Relaxed surfaces of Tl3CdCl3Br2 (C2/m)

Miller indices refer to the conventional cell with roughly a = 23.3 Å, b = 4.1 Å, c = 12.1 Å, beta = 112.7°. A slab's termination, or an adsorbate's site, needn't be the most stable one. Unless it was free, the lattice is the bulk crystal's, which may come from another functional.

A (100) slab (4 Br, 2 Cd, 6 Cl and 6 Tl atoms), relaxed in r2SCAN+rVV10:
18
Lattice="4.0707 0 0 0 12.0439 0 0 0 23.4626" pbc="T T F"
Tl 2.035 9.291 7.017
Br 0 11.472 7.656
Cl 2.035 5.169 7.939
Tl 0 2.824 8.348
Cl 0 8.089 9.256
Cd 2.035 6.482 10.033
Tl 2.035 10.73 10.448
Br 2.035 1.837 10.604
Cl 0 5.088 11.166
Cl 2.035 7.836 12.296
Br 0 11.086 12.858
Tl 0 2.193 13.015
Cd 0 6.441 13.43
Cl 2.035 4.835 14.206
Tl 2.035 10.1 15.114
Cl 0 7.754 15.524
Br 2.035 1.451 15.807
Tl 0 3.633 16.445

A (20-1) slab (8 Br, 4 Cd, 12 Cl and 12 Tl atoms), relaxed in r2SCAN+rVV10 with the first 20 atoms held:
36
Lattice="4.0707 0 0 2.0353 13.2067 0 0 0 33.5039" pbc="T T F"
Tl 4.071 3.127 11.869
Tl 2.035 11.886 11.874
Br 4.071 9.45 12.371
Cl 2.035 0.656 13.765
Tl 2.035 7.499 13.915
Br 4.071 4.868 14.688
Cl 2.035 10.858 15.216
Cd 4.071 12.441 15.862
Tl 2.035 2.894 16.027
Cl 4.071 8.268 16.543
Cl 4.071 0.593 16.961
Tl 2.035 5.967 17.477
Cd 2.035 9.627 17.642
Cl 4.071 11.21 18.288
Br 4.071 3.994 18.816
Tl 2.035 1.362 19.589
Cl 2.035 8.205 19.739
Br 2.035 12.618 21.133
Tl 4.071 5.735 21.635
Tl 4.071 10.182 21.63
Cl 4.071 3.294 7.444
Cl 2.035 6.606 7.502
Tl 2.035 0.051 7.673
Cd 2.035 4.306 8.548
Br 2.035 11.177 8.775
Tl 4.071 8.132 9.188
Cl 2.035 1.817 9.998
Br 2.035 5.533 10.961
Br 2.035 3.328 22.543
Cl 2.035 7.044 23.505
Tl 4.071 0.729 24.316
Br 4.071 10.891 24.729
Cd 2.035 4.556 24.956
Tl 2.035 8.81 25.831
Cl 2.035 2.255 26.002
Cl 4.071 5.568 26.06

A (10-1) slab (8 Br, 4 Cd, 12 Cl and 12 Tl atoms), relaxed in r2SCAN+rVV10 with the first 16 atoms held:
36
Lattice="4.0707 0 0 0 21.6802 0 0 0 24.294" pbc="T T F"
Br 0 14.064 10.501
Br 0 19.199 10.495
Cl 0 2.978 10.567
Cl 2.035 6.314 10.625
Cl 0 9.224 10.606
Tl 2.035 11.699 10.808
Tl 2.035 16.762 10.995
Tl 2.035 21.598 11.148
Tl 2.035 3.891 13.146
Tl 2.035 8.727 13.299
Tl 2.035 13.79 13.486
Cl 0 0.831 13.727
Cl 0 16.265 13.688
Cl 2.035 19.175 13.669
Br 0 6.29 13.799
Br 0 11.425 13.793
Tl 0 18.795 7.447
Tl 0 13.735 7.488
Tl 0 1.983 7.571
Cl 2.035 4.414 7.729
Cl 0 7.422 7.715
Br 2.035 16.207 7.767
Br 2.035 21.296 7.858
Cl 2.035 10.937 7.972
Cd 2.035 8.565 8.939
Cd 0 5.211 9.27
Cd 0 20.278 15.024
Cd 2.035 16.924 15.355
Cl 2.035 14.553 16.322
Br 2.035 4.193 16.436
Br 2.035 9.283 16.527
Cl 0 18.068 16.579
Cl 2.035 21.075 16.565
Tl 0 1.826 16.723
Tl 0 6.694 16.847
Tl 0 11.754 16.806

A (113) slab (16 Br, 8 Cd, 24 Cl and 24 Tl atoms), relaxed in r2SCAN+rVV10 with the first 36 atoms held:
72
Lattice="11.7162 0 0 -2.3068 16.9962 0 0 0 23.2391" pbc="T T F"
Br 4.425 5.898 9.835
Cl 9.702 10.201 9.897
Br 11.098 1.717 9.977
Tl 6.472 8.364 10.067
Cd 0.48 9.926 10.25
Cl 1.126 12.504 10.235
Tl 4.82 0.762 10.342
Tl 1.761 4.151 10.262
Tl 9.705 5.049 10.279
Cl 0.329 7.247 10.283
Cl 3.945 14.662 10.321
Tl 6.285 16.86 10.325
Cl 3.147 9.405 10.369
Cd 3.794 11.983 10.354
Tl 9.518 13.545 10.537
Br 7.199 3.196 10.627
Cl 6.288 11.708 10.707
Br -0.151 16.011 10.768
Br 3.718 2.877 12.471
Cl 8.995 7.18 12.532
Br 8.084 15.692 12.613
Tl 5.765 5.343 12.703
Tl 1.054 1.13 12.897
Tl 8.997 2.028 12.914
Cl -0.378 4.226 12.918
Cd -0.227 6.905 12.885
Cl 0.419 9.483 12.87
Cl 2.44 6.384 13.004
Cd 3.087 8.962 12.989
Cl 3.238 11.641 12.956
Tl 5.578 13.839 12.96
Tl 1.806 14.737 12.977
Tl 8.811 10.524 13.172
Br 6.492 0.175 13.262
Cl 5.581 8.687 13.343
Br -0.858 12.99 13.404
Cl 1.957 14.941 6.902
Tl -0.319 2.957 6.963
Br 6.664 8.644 7.124
Br 8.905 4.823 7.243
Br 1.026 5.645 7.158
Cl -1.235 13.285 7.416
Tl 10.245 7.682 7.481
Tl 3.339 7.788 7.542
Cl 0.898 10.066 7.599
Cd 1.171 12.637 7.644
Cl 6.788 0.522 7.744
Tl 5.934 3.621 7.787
Tl 7.662 11.65 7.825
Cl 3.868 12.176 7.751
Cd 4.34 14.976 7.782
Tl -1.087 16.571 7.935
Cl 6.817 14.697 7.967
Br 2.961 2.171 8.112
Br 0.606 16.717 15.127
Tl 4.653 2.317 15.304
Cl 8.466 4.191 15.272
Tl 7.621 7.238 15.414
Cl 10.802 1.37 15.495
Cd 10.943 3.912 15.457
Cl -0.301 6.712 15.488
Tl 9.349 15.267 15.452
Cd 2.396 6.251 15.595
Cl 2.669 8.822 15.641
Tl 0.228 11.1 15.697
Cl 4.802 5.603 15.823
Tl 5.038 11.207 15.758
Br 6.378 14.065 15.996
Br 8.619 10.244 16.115
Br 2.541 13.243 16.081
Cl 1.61 3.947 16.337
Tl 3.886 15.931 16.276

A (20-3) slab (12 Br, 6 Cd, 18 Cl and 18 Tl atoms), relaxed in r2SCAN+rVV10 with the first 20 atoms held:
54
Lattice="4.0707 0 0 2.0353 32.1231 0 0 0 26.1207" pbc="T T F"
Cl 2.035 17.966 10.894
Cl 2.035 3.01 11.213
Tl 4.071 20.361 11.551
Cl 4.071 5.873 11.733
Br 2.035 22.742 11.687
Cl 2.035 9.141 12.407
Tl 4.071 12.255 12.403
Br 2.035 27.789 12.632
Tl 4.071 25.302 12.672
Cd 4.071 3.421 12.912
Cd 2.035 6.737 13.208
Tl 4.071 16.979 13.448
Br 2.035 14.492 13.489
Cl 4.071 1.017 13.713
Tl 4.071 30.026 13.717
Cl 2.035 4.285 14.387
Br 2.035 19.539 14.434
Tl 4.071 21.92 14.57
Cl 4.071 7.148 14.908
Cl 2.035 24.315 15.226
Tl 2.035 31.457 7.123
Cl 4.071 13.361 7.258
Cl 2.035 16.649 7.689
Br 2.035 1.533 7.822
Cd 2.035 14.074 8.635
Cl 4.071 20.05 8.618
Tl 2.035 22.643 8.626
Br 2.035 6.942 8.683
Tl 4.071 4.647 8.789
Cd 4.071 17.47 9.141
Br 4.071 25.163 9.31
Tl 2.035 27.594 9.531
Br 4.071 30.295 9.5
Tl 4.071 9.292 9.819
Cl 2.035 11.877 10.133
Cl 4.071 15.037 10.282
Tl 4.071 0.548 10.501
Tl 2.035 9.61 15.619
Cl 4.071 27.244 15.838
Cl 2.035 30.405 15.988
Tl 2.035 0.866 16.301
Br 4.071 11.987 16.62
Tl 2.035 14.687 16.59
Br 4.071 17.118 16.811
Cd 4.071 24.811 16.98
Tl 2.035 5.511 17.331
Br 4.071 3.216 17.438
Tl 2.035 19.639 17.495
Cl 4.071 22.231 17.502
Cd 2.035 28.207 17.485
Br 4.071 8.625 18.299
Cl 2.035 25.632 18.432
Cl 4.071 28.92 18.863
Tl 2.035 10.824 18.998

A (40-3) slab (12 Br, 6 Cd, 18 Cl and 18 Tl atoms), relaxed in r2SCAN+rVV10 with the first 20 atoms held:
54
Lattice="4.0707 0 0 2.0353 33.9965 0 0 0 26.0822" pbc="T T F"
Cl 2.035 11.87 10.992
Cl 4.071 26.081 11.298
Cl 4.071 8.575 11.519
Cl 2.035 5.714 12.046
Br 4.071 20.694 12.182
Tl 4.071 3.241 12.281
Tl 2.035 23.17 12.405
Cd 2.035 9.906 12.592
Br 2.035 0.966 12.997
Tl 2.035 32.22 12.982
Br 4.071 15.64 13.085
Tl 2.035 18.382 13.101
Cd 4.071 6.7 13.49
Tl 2.035 27.432 13.677
Tl 2.035 13.365 13.801
Br 4.071 29.908 13.9
Cl 4.071 10.892 14.036
Cl 2.035 8.031 14.563
Cl 4.071 24.521 14.784
Cl 4.071 4.735 15.09
Cl 2.035 33.246 7.435
Cl 4.071 29.913 7.835
Br 2.035 8.227 8.28
Cl 2.035 26.952 8.254
Tl 4.071 24.612 8.466
Tl 4.071 10.418 8.764
Cd 2.035 31.251 8.876
Tl 4.071 19.882 9.24
Br 2.035 22.313 9.202
Br 2.035 3.311 9.299
Tl 4.071 5.797 9.295
Cd 4.071 28.032 9.64
Tl 4.071 0.809 9.759
Br 2.035 17.273 9.911
Tl 4.071 14.992 10.152
Cl 4.071 32.293 10.434
Cl 2.035 29.334 10.819
Cl 2.035 21.268 15.263
Cl 4.071 18.309 15.648
Tl 2.035 1.614 15.93
Br 2.035 33.33 16.171
Tl 2.035 15.797 16.324
Cd 4.071 22.57 16.442
Tl 2.035 10.809 16.788
Br 4.071 13.295 16.783
Tl 4.071 30.72 16.843
Br 2.035 28.29 16.88
Cd 2.035 19.352 17.207
Tl 2.035 6.188 17.318
Tl 4.071 25.991 17.617
Br 4.071 8.379 17.802
Cl 2.035 23.65 17.828
Cl 4.071 20.689 18.247
Cl 2.035 17.357 18.647

A (110) slab (12 Br, 6 Cd, 18 Cl and 18 Tl atoms), relaxed in r2SCAN+rVV10 with the first 18 atoms held:
54
Lattice="11.7162 0 0 -4.4283 11.2003 0 0 0 25.813" pbc="T T F"
Tl 0.109 1.442 11.244
Br -1.326 4.428 11.199
Cl -1.086 8.281 11.511
Cl 3.433 0.491 11.765
Tl 4.113 4.009 12.131
Br 3.01 7.009 12.146
Cd 6.101 0.206 12.217
Cl 8.595 0.26 12.662
Tl 7.885 3.361 12.753
Tl 8.29 6.721 13.06
Cl 7.581 9.821 13.151
Cd -1.642 9.876 13.596
Br 1.449 3.072 13.667
Tl 0.346 6.073 13.682
Cl 1.026 9.591 14.048
Cl 5.545 1.801 14.302
Br 5.785 5.654 14.614
Tl 4.351 8.64 14.569
Tl 1.3 1.828 7.094
Br -0.377 4.32 7.076
Cl 4.4 0.418 7.687
Tl 7.608 7.924 7.826
Cl -1.208 8.073 7.933
Br 3.812 7.31 7.965
Cl 9.03 0.727 8.083
Tl 4.938 4.569 8.175
Cd 6.704 0.436 8.549
Tl 8.834 3.918 8.607
Cl -3.533 10.549 9.085
Tl 0.915 6.291 9.387
Br 2.424 3.314 9.523
Cd -1.042 10.018 9.58
Cl 1.737 9.747 10.168
Br 6.705 6.096 10.348
Cl 6.285 2.189 10.375
Tl 4.879 8.84 10.453
Tl -0.42 1.242 15.36
Cl -1.826 7.892 15.438
Br 9.47 3.986 15.465
Cl 2.722 0.335 15.645
Cd 5.501 0.064 16.233
Br 2.036 6.768 16.29
Tl 3.544 3.791 16.426
Cl 3.564 10.733 16.728
Tl 7.342 6.164 17.206
Cd -2.245 9.646 17.264
Tl -0.479 5.513 17.638
Cl 7.146 9.355 17.73
Br 0.647 2.772 17.848
Cl 5.667 2.009 17.88
Tl 8.567 2.158 17.987
Cl 0.059 9.664 18.126
Br 4.836 5.762 18.737
Tl 3.159 8.254 18.719
